Relaxed structures: P-4m2 InGaAs2(100) [zincblende (110)] on C2/m Ga4GeO8(001)

3 cells of InGaAs2(100) on 4 of Ga4GeO8(001), with [001] along [010]; the film is strained by +1.4% and −1.6% in the plane and −0.1% along its normal. The learned potential PET-MAD placed the film on the substrate, for up to three pairs of terminations. DFT then relaxed up to 6 Å on each side of the interface, with the rest of the substrate held and the rest of the film rigid, and the same atoms of each slab alone.

The interface (36 As, 66 Ga, 12 Ge, 18 In and 96 O atoms), relaxed in r2SCAN+rVV10:
228
Lattice="-6.0142 0 0 0 -12.1829 0 0 0 60.48" pbc="T T F"
O -4.508 -10.882 6.839
O -1.501 -10.882 6.839
O -6.012 -4.791 6.839
O -3.004 -4.791 6.839
O -4.51 -7.479 7.544
O -1.503 -7.479 7.544
O -6.013 -1.388 7.544
O -3.006 -1.388 7.544
Ga -6.013 -6.34 7.752
Ga -3.006 -6.34 7.752
Ga -4.51 -0.248 7.752
Ga -1.502 -0.248 7.752
Ga -4.51 -9.4 7.864
Ga -1.503 -9.4 7.864
Ga -6.014 -3.309 7.864
Ga -3.006 -3.309 7.864
O -3.007 -9.536 8.925
O 0 -9.536 8.925
O -4.51 -3.444 8.925
O -1.503 -3.444 8.925
O -4.511 -11.796 9.597
O -1.504 -11.796 9.597
O -3.008 -5.704 9.597
O -0.001 -5.704 9.597
Ge -3.007 -10.788 10.345
Ge 0 -10.788 10.345
Ge -4.511 -4.696 10.345
Ge -1.504 -4.696 10.345
O -4.511 -9.745 10.954
O -1.504 -9.745 10.954
O -3.007 -3.654 10.954
O 0 -3.654 10.954
O -3.007 -11.597 12.006
O 0 -11.597 12.006
O -4.511 -5.506 12.006
O -1.504 -5.506 12.006
Ga -4.511 -8.833 12.513
Ga -1.504 -8.833 12.513
Ga -3.007 -2.742 12.513
Ga 0 -2.742 12.513
O -3.007 -7.819 12.691
O 0 -7.819 12.691
O -4.511 -1.728 12.691
O -1.504 -1.728 12.691
Ga -4.511 -12.016 13.123
Ga -1.504 -12.016 13.123
Ga -3.007 -5.924 13.123
Ga 0 -5.924 13.123
O -4.511 -10.098 13.898
O -1.504 -10.098 13.898
O -3.007 -4.006 13.898
O 0 -4.006 13.898
O -4.511 -6.139 14.481
O -1.504 -6.139 14.481
O -3.007 -0.048 14.481
O 0 -0.048 14.481
Ga -3.007 -10.313 15.255
Ga 0 -10.313 15.255
Ga -4.511 -4.221 15.255
Ga -1.504 -4.221 15.255
O -3.007 -8.418 15.688
O 0 -8.418 15.688
O -4.511 -2.326 15.688
O -1.504 -2.326 15.688
Ga -4.511 -7.403 15.866
Ga -1.504 -7.403 15.866
Ga -3.007 -1.312 15.866
Ga 0 -1.312 15.866
O -4.511 -10.731 16.373
O -1.504 -10.731 16.373
O -3.007 -4.64 16.373
O 0 -4.64 16.373
O -4.511 -6.533 17.492
O -1.504 -6.533 17.492
O -3.007 -0.442 17.492
O 0 -0.442 17.492
Ge -4.511 -11.504 18.033
Ge -1.504 -11.504 18.033
Ge -3.007 -5.412 18.033
Ge 0 -5.412 18.033
O -3.007 -10.383 18.574
O 0 -10.383 18.574
O -4.511 -4.292 18.574
O -1.504 -4.292 18.574
O -3.007 -6.185 19.694
O 0 -6.185 19.694
O -4.511 -0.093 19.694
O -1.504 -0.093 19.694
Ga -3.007 -9.513 20.2
Ga 0 -9.513 20.2
Ga -4.511 -3.421 20.2
Ga -1.504 -3.421 20.2
O -4.511 -8.498 20.379
O -1.504 -8.498 20.379
O -3.007 -2.407 20.379
O 0 -2.407 20.379
Ga -4.511 -6.603 20.811
Ga -1.504 -6.603 20.811
Ga -3.007 -0.512 20.811
Ga 0 -0.512 20.811
O -3.007 -10.777 21.585
O 0 -10.777 21.585
O -4.511 -4.685 21.585
O -1.504 -4.685 21.585
O -3.007 -6.818 22.169
O 0 -6.818 22.169
O -4.511 -0.727 22.169
O -1.504 -0.727 22.169
Ga -4.511 -10.992 22.943
Ga -1.504 -10.992 22.943
Ga -3.007 -4.9 22.943
Ga 0 -4.9 22.943
O -4.511 -9.097 23.375
O -1.504 -9.097 23.375
O -3.007 -3.005 23.375
O 0 -3.005 23.375
Ga -3.007 -8.083 23.554
Ga 0 -8.083 23.554
Ga -4.511 -1.991 23.554
Ga -1.504 -1.991 23.554
O -3.019 -11.459 24.039
O -4.487 -5.289 24.044
O -0.014 -11.459 24.052
O -1.506 -5.265 24.065
O -5.992 -7.153 25.137
O -2.979 -7.187 25.178
O -4.543 -1.171 25.198
O -1.542 -1.174 25.204
Ge -4.485 -6.038 25.693
Ge -1.453 -6.016 25.707
Ge -0.042 -0.054 25.734
Ge -3.053 -0.044 25.721
O -4.533 -11.104 26.2
O -1.563 -11.124 26.218
O -5.939 -4.927 26.221
O -2.996 -5.026 26.393
O -4.527 -6.879 27.348
O -1.375 -6.816 27.358
O -0.065 -0.894 27.416
O -3.118 -0.779 27.443
O -0.06 -9.072 27.576
Ga -4.544 -10.03 27.701
Ga -1.517 -10.145 27.779
Ga -5.895 -3.981 27.817
O -2.999 -9.062 28.017
O -1.495 -3.203 27.962
Ga -2.948 -7.228 28.172
Ga -2.95 -4.269 28.171
O -4.374 -3.123 28.304
Ga -5.944 -7.283 28.482
Ga -1.641 -1.159 28.522
Ga -4.601 -0.901 28.618
O -1.547 -11.384 29.102
O -4.69 -11.158 29.09
O -5.845 -5.312 29.161
O -2.857 -5.847 29.412
Ga -0.187 -10.952 30.306
As -0.202 -8.372 30.66
Ga -1.518 -2.25 30.746
As -0.29 -4.574 30.801
As -5.455 -0.995 30.968
Ga -1.819 -6.405 31.054
As -2.566 -10.55 32.603
In -4.466 -4.424 32.745
In -4.455 -8.725 32.779
As -2.655 -2.55 32.907
As -3.042 -6.564 33.064
In -4.084 -0.381 33.078
Ga -1.505 -10.566 34.821
As -0.029 -8.602 34.864
Ga -1.386 -6.555 34.914
As -6.004 -4.526 34.866
Ga -1.315 -2.496 34.948
As -0.009 -0.405 34.864
As -2.776 -10.61 36.942
In -4.412 -8.58 36.941
As -2.776 -6.549 36.942
In -4.412 -4.519 36.941
As -2.776 -2.488 36.942
In -4.412 -0.458 36.941
Ga -1.402 -10.59 39.003
As -0.006 -8.56 39.003
Ga -1.402 -6.529 39.003
As -0.006 -4.499 39.003
Ga -1.402 -2.468 39.003
As -0.006 -0.438 39.003
As -2.776 -10.61 41.064
In -4.412 -8.58 41.064
As -2.776 -6.549 41.064
In -4.412 -4.519 41.064
As -2.776 -2.488 41.064
In -4.412 -0.458 41.064
Ga -1.402 -10.59 43.126
As -0.006 -8.56 43.125
Ga -1.402 -6.529 43.126
As -0.006 -4.499 43.125
Ga -1.402 -2.468 43.126
As -0.006 -0.438 43.125
As -2.776 -10.61 45.187
In -4.412 -8.58 45.187
As -2.776 -6.549 45.187
In -4.412 -4.519 45.187
As -2.776 -2.488 45.187
In -4.412 -0.458 45.187
Ga -1.402 -10.59 47.249
As -0.006 -8.56 47.248
Ga -1.402 -6.529 47.249
As -0.006 -4.499 47.248
Ga -1.402 -2.468 47.249
As -0.006 -0.438 47.248
As -2.749 -10.591 49.317
In -4.404 -8.56 49.293
As -2.749 -6.529 49.317
In -4.404 -4.499 49.293
As -2.749 -2.469 49.317
In -4.404 -0.438 49.293
Ga -1.414 -10.589 51.436
As -0.01 -8.559 51.381
Ga -1.414 -6.528 51.436
As -0.01 -4.498 51.381
Ga -1.414 -2.467 51.436
As -0.01 -0.437 51.381
In -3.992 -8.56 52.976
In -3.992 -4.5 52.976
In -3.992 -0.439 52.976
As -2.556 -10.592 53.626
As -2.556 -6.531 53.626
As -2.556 -2.47 53.626

The strained slab of P-4m2 InGaAs2(100) [zincblende (110)] alone (36 As, 18 Ga and 18 In atoms), relaxed in r2SCAN+rVV10:
72
Lattice="-6.0142 0 0 0 -12.1829 0 0 0 38.4" pbc="T T F"
As -5.96 -8.581 7.617
As -5.961 -4.521 7.618
As -5.961 -0.459 7.618
Ga -1.053 -10.611 8.408
Ga -1.052 -6.551 8.408
Ga -1.052 -2.49 8.408
In -4.497 -8.581 9.837
In -4.497 -4.52 9.837
In -4.497 -0.459 9.837
As -2.857 -10.612 10.039
As -2.856 -6.551 10.039
As -2.857 -2.49 10.039
As -0.033 -8.581 11.997
As -0.033 -4.52 11.997
As -0.033 -0.459 11.997
Ga -1.44 -10.612 12.076
Ga -1.44 -6.551 12.075
Ga -1.44 -2.49 12.076
As -2.832 -10.617 14.099
In -4.468 -8.587 14.099
As -2.832 -6.556 14.099
In -4.468 -4.526 14.099
As -2.832 -2.495 14.099
In -4.468 -0.465 14.099
Ga -1.458 -10.598 16.161
As -0.061 -8.567 16.16
Ga -1.458 -6.537 16.161
As -0.061 -4.506 16.16
Ga -1.458 -2.476 16.161
As -0.061 -0.445 16.16
As -2.832 -10.617 18.222
In -4.468 -8.587 18.222
As -2.832 -6.556 18.222
In -4.468 -4.526 18.222
As -2.832 -2.495 18.222
In -4.468 -0.465 18.222
Ga -1.458 -10.598 20.284
As -0.061 -8.567 20.283
Ga -1.458 -6.537 20.284
As -0.061 -4.506 20.283
Ga -1.458 -2.476 20.284
As -0.061 -0.445 20.283
As -2.832 -10.617 22.345
In -4.468 -8.587 22.345
As -2.832 -6.556 22.345
In -4.468 -4.526 22.345
As -2.832 -2.495 22.345
In -4.468 -0.465 22.345
Ga -1.458 -10.598 24.406
As -0.061 -8.567 24.406
Ga -1.458 -6.537 24.406
As -0.061 -4.506 24.406
Ga -1.458 -2.476 24.406
As -0.061 -0.445 24.406
In -4.46 -8.568 26.45
In -4.46 -4.507 26.45
In -4.46 -0.446 26.45
As -2.805 -10.598 26.474
As -2.805 -6.537 26.474
As -2.805 -2.476 26.474
As -0.065 -8.566 28.539
As -0.065 -4.505 28.539
As -0.065 -0.445 28.539
Ga -1.469 -10.596 28.594
Ga -1.469 -6.535 28.594
Ga -1.469 -2.474 28.594
In -4.048 -8.568 30.133
In -4.048 -4.507 30.133
In -4.048 -0.446 30.133
As -2.611 -10.599 30.783
As -2.611 -6.538 30.783
As -2.611 -2.477 30.783

The interface (36 As, 66 Ga, 12 Ge, 18 In and 96 O atoms), relaxed in r2SCAN+rVV10:
228
Lattice="-6.0142 0 0 0 -12.1829 0 0 0 60.48" pbc="T T F"
O -4.508 -10.882 6.682
O -1.501 -10.882 6.682
O -6.012 -4.791 6.682
O -3.004 -4.791 6.682
O -4.51 -7.479 7.386
O -1.503 -7.479 7.386
O -6.013 -1.388 7.386
O -3.006 -1.388 7.386
Ga -6.013 -6.34 7.594
Ga -3.006 -6.34 7.594
Ga -4.51 -0.248 7.594
Ga -1.502 -0.248 7.594
Ga -4.51 -9.4 7.707
Ga -1.503 -9.4 7.707
Ga -6.014 -3.309 7.707
Ga -3.006 -3.309 7.707
O -3.007 -9.536 8.767
O 0 -9.536 8.767
O -4.51 -3.444 8.767
O -1.503 -3.444 8.767
O -4.511 -11.796 9.44
O -1.504 -11.796 9.44
O -3.008 -5.704 9.44
O -0.001 -5.704 9.44
Ge -3.007 -10.788 10.188
Ge 0 -10.788 10.188
Ge -4.511 -4.696 10.188
Ge -1.504 -4.696 10.188
O -4.511 -9.745 10.796
O -1.504 -9.745 10.796
O -3.007 -3.654 10.796
O 0 -3.654 10.796
O -3.007 -11.597 11.849
O 0 -11.597 11.849
O -4.511 -5.506 11.849
O -1.504 -5.506 11.849
Ga -4.511 -8.833 12.355
Ga -1.504 -8.833 12.355
Ga -3.007 -2.742 12.355
Ga 0 -2.742 12.355
O -3.007 -7.819 12.533
O 0 -7.819 12.533
O -4.511 -1.728 12.533
O -1.504 -1.728 12.533
Ga -4.511 -12.016 12.966
Ga -1.504 -12.016 12.966
Ga -3.007 -5.924 12.966
Ga 0 -5.924 12.966
O -4.511 -10.098 13.74
O -1.504 -10.098 13.74
O -3.007 -4.006 13.74
O 0 -4.006 13.74
O -4.511 -6.139 14.323
O -1.504 -6.139 14.323
O -3.007 -0.048 14.323
O 0 -0.048 14.323
Ga -3.007 -10.313 15.098
Ga 0 -10.313 15.098
Ga -4.511 -4.221 15.098
Ga -1.504 -4.221 15.098
O -3.007 -8.418 15.53
O 0 -8.418 15.53
O -4.511 -2.326 15.53
O -1.504 -2.326 15.53
Ga -4.511 -7.403 15.708
Ga -1.504 -7.403 15.708
Ga -3.007 -1.312 15.708
Ga 0 -1.312 15.708
O -4.511 -10.731 16.215
O -1.504 -10.731 16.215
O -3.007 -4.64 16.215
O 0 -4.64 16.215
O -4.511 -6.533 17.335
O -1.504 -6.533 17.335
O -3.007 -0.442 17.335
O 0 -0.442 17.335
Ge -4.511 -11.504 17.876
Ge -1.504 -11.504 17.876
Ge -3.007 -5.412 17.876
Ge 0 -5.412 17.876
O -3.007 -10.383 18.417
O 0 -10.383 18.417
O -4.511 -4.292 18.417
O -1.504 -4.292 18.417
O -3.007 -6.185 19.536
O 0 -6.185 19.536
O -4.511 -0.093 19.536
O -1.504 -0.093 19.536
Ga -3.007 -9.513 20.043
Ga 0 -9.513 20.043
Ga -4.511 -3.421 20.043
Ga -1.504 -3.421 20.043
O -4.511 -8.498 20.221
O -1.504 -8.498 20.221
O -3.007 -2.407 20.221
O 0 -2.407 20.221
Ga -4.511 -6.603 20.654
Ga -1.504 -6.603 20.654
Ga -3.007 -0.512 20.654
Ga 0 -0.512 20.654
O -3.007 -10.777 21.428
O 0 -10.777 21.428
O -4.511 -4.685 21.428
O -1.504 -4.685 21.428
O -3.007 -6.818 22.011
O 0 -6.818 22.011
O -4.511 -0.727 22.011
O -1.504 -0.727 22.011
Ga -4.511 -10.992 22.786
Ga -1.504 -10.992 22.786
Ga -3.007 -4.9 22.786
Ga 0 -4.9 22.786
O -4.511 -9.097 23.218
O -1.504 -9.097 23.218
O -3.007 -3.005 23.218
O 0 -3.005 23.218
Ga -3.007 -8.083 23.396
Ga 0 -8.083 23.396
Ga -4.511 -1.991 23.396
Ga -1.504 -1.991 23.396
O -2.999 -11.383 23.929
O -0.018 -11.395 23.915
O -4.519 -5.292 23.912
O -1.494 -5.267 23.908
O -2.995 -7.191 24.965
O -0.001 -7.193 24.971
O -4.524 -1.096 25.005
O -1.518 -1.114 25.04
Ge -1.501 -6.081 25.538
Ge -3.033 -12.168 25.582
Ge -0.008 -12.175 25.574
Ge -4.503 -6.123 25.556
O -4.549 -11.057 26.102
O -3.016 -5.035 26.107
O -1.493 -11.133 26.288
O -6.005 -5.106 26.254
O -4.48 -7.268 27.071
O -1.506 -7.089 27.078
O -3.111 -0.861 27.228
O -5.977 -0.833 27.246
Ga -4.564 -10.128 27.692
Ga -3.092 -4.154 27.762
O -2.955 -9.315 27.917
O -1.506 -3.19 27.894
Ga -0.015 -4.338 28.024
O -4.611 -3.213 27.989
Ga -1.533 -1.335 28.042
Ga -1.501 -10.415 28.06
Ga -0.004 -7.295 28.1
O -0.08 -9.199 28.213
Ga -2.939 -7.373 28.208
Ga -4.568 -1.007 28.518
O -3.169 -5.631 28.8
O -4.621 -11.291 29.084
O -1.555 -11.956 29.243
O -5.927 -5.804 29.163
As -2.597 -7.971 30.692
In -3.97 -5.686 30.817
In -4.011 -10.166 30.866
As -2.189 -3.775 30.921
In -4.006 -1.957 30.87
As -2.294 -12.075 31.044
Ga -1.105 -7.834 32.736
As -5.657 -9.853 32.834
As -5.725 -5.806 32.777
Ga -0.807 -11.959 32.984
Ga -1.108 -3.766 33.017
As -5.561 -1.833 32.958
In -4.1 -5.906 34.849
As -2.374 -11.922 34.907
In -4.014 -9.873 34.904
As -2.367 -7.866 34.887
As -2.432 -3.882 35.041
In -3.952 -1.8 34.98
Ga -1.003 -11.95 36.988
As -5.621 -9.92 36.988
Ga -1.003 -7.889 36.988
As -5.621 -5.859 36.988
Ga -1.003 -3.828 36.988
As -5.621 -1.798 36.988
As -2.377 -11.931 39.049
In -4.013 -9.9 39.049
As -2.377 -7.87 39.049
In -4.013 -5.839 39.049
As -2.377 -3.809 39.049
In -4.013 -1.778 39.049
Ga -1.003 -11.95 41.111
As -5.621 -9.92 41.11
Ga -1.003 -7.889 41.111
As -5.621 -5.859 41.11
Ga -1.003 -3.828 41.111
As -5.621 -1.798 41.11
As -2.377 -11.931 43.172
In -4.013 -9.9 43.172
As -2.377 -7.87 43.172
In -4.013 -5.839 43.172
As -2.377 -3.809 43.172
In -4.013 -1.778 43.172
Ga -1.003 -11.95 45.234
As -5.621 -9.92 45.233
Ga -1.003 -7.889 45.234
As -5.621 -5.859 45.233
Ga -1.003 -3.828 45.234
As -5.621 -1.798 45.233
As -2.377 -11.931 47.295
In -4.013 -9.9 47.295
As -2.377 -7.87 47.295
In -4.013 -5.839 47.295
As -2.377 -3.809 47.295
In -4.013 -1.778 47.295
Ga -0.983 -11.938 49.325
Ga -0.983 -7.877 49.325
Ga -0.983 -3.816 49.325
As -5.586 -9.907 49.392
As -5.586 -5.846 49.392
As -5.586 -1.785 49.392
As -2.396 -11.939 51.361
As -2.396 -7.878 51.361
As -2.396 -3.817 51.361
In -4.043 -9.908 51.562
In -4.043 -5.847 51.562
In -4.043 -1.786 51.562
Ga -0.608 -11.936 53.003
Ga -0.608 -7.875 53.003
Ga -0.608 -3.814 53.003
As -5.508 -9.906 53.781
As -5.508 -5.846 53.781
As -5.508 -1.784 53.781

The strained slab of P-4m2 InGaAs2(100) [zincblende (110)] alone (36 As, 18 Ga and 18 In atoms), relaxed in r2SCAN+rVV10:
72
Lattice="-6.0142 0 0 0 -12.1829 0 0 0 38.4" pbc="T T F"
As -2.2 -11.974 7.624
As -2.2 -7.913 7.623
As -2.201 -3.852 7.624
In -3.634 -9.944 8.265
In -3.635 -5.883 8.265
In -3.634 -1.822 8.265
Ga -1.067 -11.974 9.81
Ga -1.067 -7.913 9.81
Ga -1.067 -3.852 9.81
As -5.671 -9.943 9.856
As -5.672 -5.883 9.856
As -5.672 -1.822 9.856
As -2.396 -11.974 11.924
In -4.047 -9.943 11.942
As -2.396 -7.913 11.924
In -4.047 -5.882 11.942
As -2.397 -3.852 11.924
In -4.047 -1.821 11.942
Ga -1.047 -11.979 13.991
As -5.664 -9.948 13.991
Ga -1.047 -7.918 13.991
As -5.664 -5.887 13.991
Ga -1.047 -3.857 13.991
As -5.664 -1.826 13.991
As -2.421 -11.959 16.052
In -4.057 -9.928 16.052
As -2.421 -7.898 16.052
In -4.057 -5.867 16.052
As -2.421 -3.837 16.052
In -4.057 -1.806 16.052
Ga -1.047 -11.979 18.114
As -5.664 -9.948 18.113
Ga -1.047 -7.918 18.114
As -5.664 -5.887 18.113
Ga -1.047 -3.857 18.114
As -5.664 -1.826 18.113
As -2.421 -11.959 20.175
In -4.057 -9.928 20.175
As -2.421 -7.898 20.175
In -4.057 -5.867 20.175
As -2.421 -3.837 20.175
In -4.057 -1.806 20.175
Ga -1.047 -11.979 22.237
As -5.664 -9.948 22.236
Ga -1.047 -7.918 22.237
As -5.664 -5.887 22.236
Ga -1.047 -3.857 22.237
As -5.664 -1.826 22.236
As -2.421 -11.959 24.298
In -4.057 -9.928 24.298
As -2.421 -7.898 24.298
In -4.057 -5.867 24.298
As -2.421 -3.837 24.298
In -4.057 -1.806 24.298
Ga -1.026 -11.967 26.328
Ga -1.026 -7.906 26.328
Ga -1.026 -3.845 26.328
As -5.63 -9.935 26.395
As -5.63 -5.874 26.395
As -5.63 -1.813 26.395
As -2.44 -11.967 28.364
As -2.44 -7.907 28.364
As -2.44 -3.845 28.364
In -4.086 -9.936 28.564
In -4.086 -5.875 28.564
In -4.086 -1.815 28.564
Ga -0.651 -11.965 30.006
Ga -0.651 -7.904 30.006
Ga -0.651 -3.843 30.006
As -5.552 -9.935 30.784
As -5.552 -5.874 30.784
As -5.552 -1.813 30.784
